Crystal record: FrNa3I4 (Cmmm)

FrNa3I4 was built from FrK3Cl4 (Cmmm; itself a constructed crystal) by replacing Cl by I, then replacing K by Na.

Method
Our DFT code relaxed the cell in r2SCAN, with our DFT code's soft PAW datasets, plane waves to 500 eV, Gaussian smearing of 0.02 eV. That geometry also served for the hybrid HSE06 (VASP). A copy was also relaxed with PBEsol (our DFT code).

Computing times, on virtual CPUs of a shared AMD EPYC server
Method | k-points | One run
r2SCAN (our DFT code) | 3×3×5 | 48 s on 1 CPU
PBEsol (our DFT code) | 3×3×5 | 22 s on 1 CPU
r2SCAN+D3(BJ)-ATM (our DFT code) | 3×3×5 | 26 s on 1 CPU
TASK (VASP) | 3×3×5 | not given
HSE06 (VASP) | 2×2×3 | not given
DD-RSH-CAM (VASP) | 2×2×3 | not given
HSE06+BSE (VASP) | 3×3×5 | not given
One run is the wall time to compute the 8-atom cell from scratch, at fixed geometry with those k-points, plus any analysis of its bands, orbitals and charges, which differs between methods. One run of DD-RSH-CAM (VASP) leaves out the run for its permittivity. The time of a method with +BSE in its name includes its semilocal bands and screening, but not the run whose gap it borrows.

Spin-orbit coupling is left out of the properties listed below, though the crystal holds I. The formation energy's elemental references include the I2 molecule.

Structure
{"space_group": "Cmmm (No. 65)", "abc_angstrom": [9.952, 13.838, 4.783], "angles": [90, 90, 90], "sites": [["I", "4h", 0.2877, 0, 0.5], ["I", "4i", 0, 0.2683, 0], ["Na", "2b", 0, 0.5, 0], ["Na", "4f", 0.25, 0.25, 0.5], ["Fr", "2a", 0, 0, 0]]}

Properties
Property | r2SCAN | HSE06 | PBEsol
Band gap (eV) | 3.79 | 4.10 | 3.07
Formation energy (eV/atom) | −1.588 | n/a | −1.413
Volume per atom (Å³) | 41.16 | n/a | 39.51
Mean static permittivity | n/a | n/a | 13.9
Harmonic-mean electron mass (m_e) | 0.319 | n/a | 0.290

In r2SCAN the gap is direct; the valence edge is mainly I p; the conduction edge is mainly Na s and I s. TASK in the program VASP disagrees on the band gap, giving 6.14 eV. The hybrid DD-RSH-CAM in the program VASP disagrees on the band gap, giving 5.47 eV. Excitons were added by the Bethe-Salpeter equation (HSE06+BSE, in VASP), on PBEsol bands moved rigidly to the gap of HSE06. The equation's k-mesh and limited bands can put its refractive index 5% off, or 10% near the absorption edge. HSE06's gap is often 1 to 3 eV too narrow in a wide-gap crystal, and about 1 eV in a thin film, which puts the excitons too low by as much, and an index up to 15% too high. In HSE06+BSE, the mean refractive index at 589 nm is 2.08.

Stability
At 0 K, r2SCAN finds a vibration that is very soft or unstable, though r2SCAN+D3(BJ)-ATM in our DFT code finds no imaginary vibration at the zone centre.